Relaxed surfaces of AgPt4Sn5 (Cmcm)

Miller indices refer to the conventional cell with roughly a = 20.9 Å, b = 7.2 Å, c = 5.5 Å. A slab's termination, or an adsorbate's site, needn't be the most stable one. Unless it was free, the lattice is the bulk crystal's, which may come from another functional.

A (100) slab (2 Ag, 8 Pt and 10 Sn atoms), relaxed in r2SCAN with the first 4 atoms held:
20
Lattice="5.4861 0 0 0 7.2326 0 0 0 22.7585" pbc="T T F"
Pt 0 0 11.322
Pt 2.743 0 11.322
Sn 1.372 2.399 11.365
Sn 4.115 4.833 11.365
Sn 1.372 2.302 7.242
Sn 4.115 4.931 7.242
Pt 0 0 7.389
Pt 2.743 0 7.389
Sn 4.115 1.231 9.296
Pt 0 3.616 9.251
Pt 2.743 3.616 9.251
Sn 1.372 6.001 9.296
Sn 4.115 1.26 13.354
Pt 0 3.616 13.4
Pt 2.743 3.616 13.4
Sn 1.372 5.973 13.354
Ag 0 0 15.496
Ag 2.743 0 15.496
Sn 1.372 2.615 15.597
Sn 4.115 4.618 15.597

A (110) slab (4 Ag, 16 Pt and 20 Sn atoms), relaxed in r2SCAN with the first 14 atoms held:
40
Lattice="5.4861 0 0 0 11.098 0 0 0 27.6309" pbc="T T F"
Pt 0 7.902 11.772
Pt 2.743 7.902 11.772
Sn 4.115 10.268 12.087
Sn 1.372 1.684 12.597
Pt 0 4.005 13.115
Pt 2.743 4.005 13.115
Sn 4.115 6.352 13.593
Sn 1.372 8.603 14.038
Ag 0 0 14.495
Ag 2.743 0 14.495
Sn 4.115 2.495 14.953
Sn 1.372 4.746 15.397
Pt 0 7.093 15.876
Pt 2.743 7.093 15.876
Sn 1.372 6.312 7.432
Ag 2.749 8.851 7.756
Ag 5.48 8.851 7.756
Sn 4.115 0.3 8.071
Sn 1.372 2.447 8.586
Pt 2.752 4.767 9.137
Pt 5.477 4.767 9.137
Sn 4.115 7.061 9.507
Sn 1.372 9.605 10.096
Pt 2.748 0.837 10.388
Pt 5.482 0.837 10.388
Sn 4.115 3.17 10.857
Sn 1.372 5.566 11.323
Sn 4.115 9.409 16.362
Sn 1.372 0.836 16.929
Pt 0.002 3.179 17.235
Pt 2.741 3.179 17.235
Sn 4.115 5.502 17.644
Sn 1.372 7.907 18.132
Pt 0.01 10.216 18.527
Pt 2.733 10.216 18.527
Sn 4.115 1.45 18.901
Sn 1.372 4.02 19.501
Pt 0.001 6.319 19.758
Pt 2.742 6.319 19.758
Sn 4.115 8.581 20.216
